Relaxed surfaces of ScAgMg2 (Fm-3m)

Miller indices refer to the conventional cell with roughly a = 6.9 Å. A slab's termination, or an adsorbate's site, needn't be the most stable one. Unless it was free, the lattice is the bulk crystal's, which may come from another functional.

A (100) slab with Mg2 beyond the crystal's formula (Ag4Mg10Sc4), relaxed in r2SCAN:
18
Lattice="4.811 0 0 0 4.811 0 0 0 28.5075" pbc="T T F"
Mg 2.405 0 7.372
Mg 0 2.405 7.372
Ag 0 0 9.187
Sc 2.405 2.405 9.181
Mg 2.405 0 10.848
Mg 0 2.405 10.848
Sc 0 0 12.533
Ag 2.405 2.405 12.544
Mg 2.405 0 14.254
Mg 0 2.405 14.254
Ag 0 0 15.964
Sc 2.405 2.405 15.974
Mg 2.405 0 17.659
Mg 0 2.405 17.659
Sc 0 0 19.327
Ag 2.405 2.405 19.321
Mg 2.405 0 21.135
Mg 0 2.405 21.135

A (100) slab with Ag2Mg8 beyond the crystal's formula (Ag6Mg16Sc4), relaxed in r2SCAN:
26
Lattice="6.8038 0 0 0 6.8038 0 0 0 25.1056" pbc="T T F"
Mg 1.586 1.586 7.669
Mg 5.218 1.586 7.669
Mg 1.586 5.218 7.669
Mg 5.218 5.218 7.669
Ag 3.402 0 9.233
Ag 0 3.402 9.233
Sc 3.402 3.402 9.401
Mg 1.551 1.551 10.776
Mg 5.253 1.551 10.776
Mg 1.551 5.253 10.776
Mg 5.253 5.253 10.776
Ag 0 0 12.553
Sc 3.402 0 12.553
Sc 0 3.402 12.553
Ag 3.402 3.402 12.553
Mg 1.551 1.551 14.33
Mg 5.253 1.551 14.33
Mg 1.551 5.253 14.33
Mg 5.253 5.253 14.33
Sc 3.402 3.402 15.705
Ag 3.402 0 15.873
Ag 0 3.402 15.873
Mg 1.586 1.586 17.437
Mg 5.218 1.586 17.437
Mg 1.586 5.218 17.437
Mg 5.218 5.218 17.437

A (100) slab with Ag2Mg4 beyond the crystal's formula (Ag8Mg16Sc6), relaxed in r2SCAN:
30
Lattice="6.8038 0 0 0 6.8038 0 0 0 28.5075" pbc="T T F"
Ag 3.402 3.402 7.936
Mg 1.6 1.6 9.043
Mg 5.204 1.6 9.043
Mg 1.6 5.204 9.043
Mg 5.204 5.204 9.043
Sc 3.402 3.402 10.676
Ag 3.402 0 10.904
Ag 0 3.402 10.904
Sc 0 0 10.982
Mg 1.747 1.747 12.541
Mg 5.057 1.747 12.541
Mg 1.747 5.057 12.541
Mg 5.057 5.057 12.541
Ag 0 0 14.254
Sc 3.402 0 14.254
Sc 0 3.402 14.254
Ag 3.402 3.402 14.254
Mg 1.747 1.747 15.967
Mg 5.057 1.747 15.967
Mg 1.747 5.057 15.967
Mg 5.057 5.057 15.967
Sc 0 0 17.525
Ag 3.402 0 17.604
Ag 0 3.402 17.604
Sc 3.402 3.402 17.832
Mg 1.6 1.6 19.465
Mg 5.204 1.6 19.465
Mg 1.6 5.204 19.465
Mg 5.204 5.204 19.465
Ag 3.402 3.402 20.572

A (100) slab with Mg6 beyond the crystal's formula (Ag3Mg12Sc3), relaxed in r2SCAN:
18
Lattice="4.811 0 0 0 4.811 0 0 0 31.9094" pbc="T T F"
Mg 2.405 1.871 8.783
Mg 0 4.276 8.95
Mg 0 1.871 10.77
Mg 2.405 4.276 10.77
Ag 2.405 1.871 12.582
Sc 0 4.276 12.564
Mg 0 1.871 14.249
Mg 2.405 4.276 14.249
Sc 2.405 1.871 15.955
Ag 0 4.276 15.955
Mg 0 1.871 17.66
Mg 2.405 4.276 17.66
Ag 2.405 1.871 19.328
Sc 0 4.276 19.345
Mg 0 1.871 21.139
Mg 2.405 4.276 21.139
Mg 0 4.276 22.96
Mg 2.405 1.871 23.126

A (100) slab with Ag4Mg8 beyond the crystal's formula (Ag8Mg16Sc4), relaxed in r2SCAN:
28
Lattice="6.8038 0 0 0 6.8038 0 0 0 28.5075" pbc="T T F"
Ag 3.402 3.402 8.248
Mg 1.561 1.561 9.353
Mg 5.243 1.561 9.353
Mg 1.561 5.243 9.353
Mg 5.243 5.243 9.353
Ag 3.402 0 10.972
Ag 0 3.402 10.972
Sc 3.402 3.402 11
Mg 1.568 1.568 12.477
Mg 5.236 1.568 12.477
Mg 1.568 5.236 12.477
Mg 5.236 5.236 12.477
Ag 0 0 14.254
Sc 3.402 0 14.254
Sc 0 3.402 14.254
Ag 3.402 3.402 14.254
Mg 1.568 1.568 16.031
Mg 5.236 1.568 16.031
Mg 1.568 5.236 16.031
Mg 5.236 5.236 16.031
Ag 3.402 0 17.535
Ag 0 3.402 17.535
Sc 3.402 3.402 17.508
Mg 1.561 1.561 19.155
Mg 5.243 1.561 19.155
Mg 1.561 5.243 19.155
Mg 5.243 5.243 19.155
Ag 3.402 3.402 20.26

A (100) slab with AgSc beyond the crystal's formula (Ag8Mg14Sc8), relaxed in r2SCAN:
30
Lattice="4.811 0 0 0 9.622 0 0 0 28.5075" pbc="T T F"
Mg 2.405 7.726 8.07
Ag 0 6.242 8.496
Mg 2.405 0.975 8.793
Sc 2.405 4.768 9.032
Mg 0 2.676 9.268
Sc 0 8.762 9.853
Ag 2.405 2.69 10.961
Sc 0 5.236 11.022
Ag 2.405 7.104 11.09
Mg 2.405 0.075 12.182
Mg 0 2.194 12.315
Mg 2.405 4.802 12.656
Mg 0 7.67 12.683
Ag 0 4.623 14.128
Sc 2.405 2.405 14.254
Sc 2.405 7.216 14.254
Ag 0 0.188 14.379
Mg 0 6.763 15.825
Mg 2.405 0.009 15.851
Mg 0 2.617 16.193
Mg 2.405 4.736 16.325
Ag 2.405 7.329 17.418
Ag 2.405 2.121 17.547
Sc 0 9.197 17.485
Sc 0 5.671 18.654
Mg 0 2.135 19.24
Sc 2.405 0.043 19.476
Mg 2.405 3.836 19.715
Ag 0 8.191 20.012
Mg 2.405 6.707 20.438
